Relaxed structures: Cd0.5625Mg0.4375S0.375Se0.625/Hg0.3125Zn0.25Cd0.4375S on InP(001)

Each layer is strained to the substrate's lattice, and an alloy is one quasirandom cell.

Bulk Hg0.3125Zn0.25Cd0.4375S, strained in its (001) plane (7 Cd, 5 Hg, 16 S and 4 Zn atoms), relaxed in r2SCAN+rVV10:
32
Lattice="8.3226 0 0 0 8.3226 0 0 0 11.0825" pbc="T T T"
Cd 0.016 0.033 0.637
Zn 0.027 4.14 0.611
Cd 4.145 0.044 0.664
Hg 4.16 4.143 0.658
S 1.947 4.166 1.949
S 6.392 4.166 1.926
S 2.075 -0.001 2.123
S 6.247 8.308 2.097
Hg 2.059 2.15 3.498
Hg 6.26 2.143 3.483
Hg 2.059 6.176 3.514
Cd 6.264 6.172 3.502
S 4.161 2.209 4.942
S 8.318 2.2 4.989
S 4.165 6.096 4.97
S 8.315 6.114 5.02
Cd 0.026 0.01 6.265
Hg 4.121 0.005 6.288
Zn 0.021 4.137 6.281
Zn 4.135 4.134 6.267
S 6.237 4.15 7.422
S 2.079 4.044 7.522
S 6.265 8.322 7.676
S 2.043 0.126 7.777
Cd 2.055 6.167 8.949
Zn 2.054 2.164 8.97
Cd 6.267 2.16 8.987
Cd 6.276 6.151 8.966
S 4.038 2.086 10.236
S 0.12 2.212 10.346
S 4.162 6.267 10.336
S 0.008 6.124 10.448

A superlattice of the two layers (25 Cd, 9 Hg, 9 Mg, 31 S, 17 Se and 5 Zn atoms), relaxed in r2SCAN:
96
Lattice="8.3226 0 0 0 8.3226 0 0 0 34.637" pbc="T T T"
Mg 4.152 4.169 0.715
Cd 4.127 8.278 0.764
Cd 8.316 4.185 0.857
Cd 0.038 8.292 0.886
Se 2.174 4.229 2.307
Se 6.136 4.165 2.298
S 2.117 8.253 2.331
Se 6.207 8.309 2.37
Cd 2.125 2.026 3.749
Mg 2.112 6.308 3.781
Cd 6.191 2.103 3.917
Cd 6.186 6.209 3.947
Se 0.094 6.194 5.326
Se 0.049 2.124 5.364
Se 4.037 6.262 5.448
Se 4.099 2.058 5.49
Mg 0.101 4.171 6.854
Mg 4.043 4.171 6.89
Cd 0.03 8.309 6.882
Mg 4.126 8.308 6.957
Se 6.249 4.163 8.173
S 6.2 8.316 8.236
S 2.055 4.161 8.314
S 2.119 8.318 8.357
Mg 2.034 2.083 9.632
Mg 2.034 6.235 9.636
Cd 6.257 2.039 9.733
Cd 6.259 6.28 9.738
S 0.085 2.061 11.077
S 0.083 6.26 11.075
Se 4.061 2.107 11.178
Se 4.064 6.205 11.174
Cd 0.061 4.16 12.503
Cd 0.11 8.32 12.553
Mg 4.133 4.157 12.659
Cd 4.064 8.315 12.748
Se 6.249 4.162 14.039
Se 6.31 0.008 14.103
Se 2.101 4.212 14.167
S 2.012 8.276 14.235
Mg 2.03 6.29 15.638
Cd 2.024 2.052 15.67
Cd 6.311 2.111 15.669
Cd 6.311 6.222 15.667
Se 4.113 6.331 17.088
Se 4.173 2.015 17.175
Se 0.002 2.173 17.341
Se 0.068 6.151 17.259
Hg 4.179 4.202 18.625
Zn 0.012 4.19 18.73
Cd 4.184 8.299 18.826
Cd 8.309 8.295 18.789
S 1.977 4.182 19.985
S 6.366 4.229 20.002
S 2.081 8.311 20.219
S 6.251 8.28 20.265
Hg 2.073 2.174 21.541
Hg 6.249 2.191 21.525
Hg 2.071 6.155 21.59
Cd 6.257 6.154 21.665
S 0 2.212 23.019
S 4.162 2.216 22.998
S 0.017 6.115 23.104
S 4.147 6.101 23.074
Cd 0.028 0.035 24.307
Zn 0.026 4.129 24.334
Zn 4.134 4.129 24.333
Hg 4.119 0.03 24.365
S 6.243 4.145 25.457
S 2.077 4.038 25.561
S 6.274 8.321 25.726
S 2.036 0.121 25.833
Zn 2.054 2.168 26.994
Cd 6.275 2.164 27.025
Cd 6.282 6.141 27.001
Cd 2.052 6.151 26.989
S 4.038 2.116 28.245
S 0.128 2.235 28.366
S 4.164 6.231 28.361
S 0.008 6.102 28.485
Cd 0.029 0.042 29.687
Cd 4.137 0.048 29.692
Zn 0.03 4.133 29.753
Hg 4.166 4.13 29.812
S 6.243 0.024 31.098
S 1.948 4.15 31.092
S 6.399 4.131 31.066
S 2.084 0.008 31.156
Cd 6.272 6.238 32.494
Hg 2.052 2.1 32.598
Hg 6.273 2.081 32.612
Hg 2.051 6.221 32.579
S 4.198 6.174 33.976
S 8.287 6.252 34.032
S 0.008 2.066 34.109
S 4.156 2.115 34.053
